Relaxed surfaces of AgMg2GaS4 (I-42m)

Miller indices refer to the conventional cell with roughly a = 5.8 Å, c = 10.8 Å. A slab's termination, or an adsorbate's site, needn't be the most stable one. Unless it was free, the lattice is the bulk crystal's, which may come from another functional.

A (110) slab (3 Ag, 3 Ga, 6 Mg and 12 S atoms), relaxed in r2SCAN with the first 8 atoms held:
24
Lattice="6.7316 0 0 -1.84 6.4753 0 0 0 24.7178" pbc="T T F"
S 5.671 0.801 11.258
Mg 3.366 0 11.431
Mg -0.92 3.238 11.431
S 1.386 4.039 11.605
Ag 0 0 13.46
S 2.388 0.956 13.46
Ga 2.446 3.238 13.46
S 4.624 3.917 13.46
S 1.415 4.016 6.929
S 5.748 0.743 7.493
Mg -0.57 3.115 7.751
Mg 1.74 6.172 7.751
Ag 2.225 3.405 9.223
S 2.176 0.749 9.427
S 4.766 4.177 9.427
Ga -1.822 6.462 9.39
S 1.34 4.073 15.264
Mg 3.345 0.019 15.541
Mg 5.788 3.253 15.541
S 5.65 0.817 15.665
Ga -1.524 6.237 17.046
Ag 2.75 3.008 17.07
S 2.231 0.643 17.613
S 4.883 4.153 17.613

A (102) slab (6 Ag, 6 Ga, 12 Mg and 24 S atoms), relaxed in r2SCAN:
48
Lattice="5.7384 0 0 0 15.7199 0 0 0 24.3919" pbc="T T F"
S 4.076 11.733 6.929
S 4.478 7.83 7.013
S 4.474 3.661 7.295
S 4.214 15.405 7.355
Mg 3.127 9.612 7.623
Ag 3.218 5.856 7.727
Ga 3.188 13.499 7.81
Mg 3.144 1.812 7.852
Ag 5.521 11.489 9.026
Mg 5.625 7.563 9.071
Ga 5.656 3.715 9.183
S 1.484 13.485 9.243
S 1.234 1.793 9.261
S 1.272 5.541 9.308
S 1.424 9.51 9.342
Mg 0.006 15.444 9.279
S 4.383 3.627 11.113
S 4.13 7.589 11.093
Mg 2.812 5.511 11.214
Ga 2.773 9.412 11.185
S 4.085 11.305 11.199
Ag 2.831 1.591 11.289
Mg 2.785 13.368 11.346
S 4.372 15.227 11.304
Mg 5.654 11.268 13.046
Ag 5.7 7.326 13.103
S 1.503 9.41 13.088
Mg 5.681 3.406 13.178
S 1.216 13.332 13.193
Ga 5.642 15.225 13.207
S 1.261 1.328 13.298
S 1.514 5.29 13.279
S 4.142 3.376 15.084
S 4.103 7.124 15.131
Mg 2.875 9.193 15.113
S 4.353 11.152 15.149
S 4.293 15.127 15.05
Ga 2.787 5.202 15.209
Mg 2.756 1.354 15.321
Ag 2.652 13.148 15.366
Mg 0.275 7.105 16.54
Ga 0.319 11.138 16.582
Ag 0.349 3.061 16.665
Mg 0.257 15.025 16.769
S 1.345 9.232 17.037
S 1.604 5.256 17.097
S 1.608 1.087 17.379
S 1.207 12.904 17.463

A (112) slab (4 Ag, 4 Ga, 8 Mg and 16 S atoms), relaxed in r2SCAN with the first 12 atoms held:
32
Lattice="6.7316 0 0 0 8.1153 0 0 0 27.195" pbc="T T F"
Ag 1.84 0 12.719
Mg 5.206 2.029 12.719
Ga 1.84 4.058 12.719
Mg 5.206 6.086 12.719
S 6.393 4.058 13.398
S 2.9 2.202 13.52
S 2.9 5.913 13.52
S 6.184 0 13.675
Ga 6.126 0 15.956
Mg 2.76 2.029 15.956
Ag 6.126 4.058 15.956
Mg 2.76 6.086 15.956
S 6.534 0 7.881
Mg 0.999 1.712 9.407
Mg 0.999 6.403 9.407
Ga 4.902 0 9.47
S 2.635 0 10.028
Ag 4.19 4.058 10.104
S 1.769 4.058 10.31
S 5.531 1.997 10.386
S 5.531 6.119 10.386
S 3.945 0 16.582
S 0.469 1.828 16.795
S 0.469 6.287 16.795
S 3.724 4.058 16.898
Mg 6.709 2.4 19.093
Mg 6.709 5.715 19.093
Ag 4.228 0 19.16
Ga 3.597 4.058 19.227
S 1.433 4.058 19.974
S 4.597 2.218 20.116
S 4.597 5.897 20.116
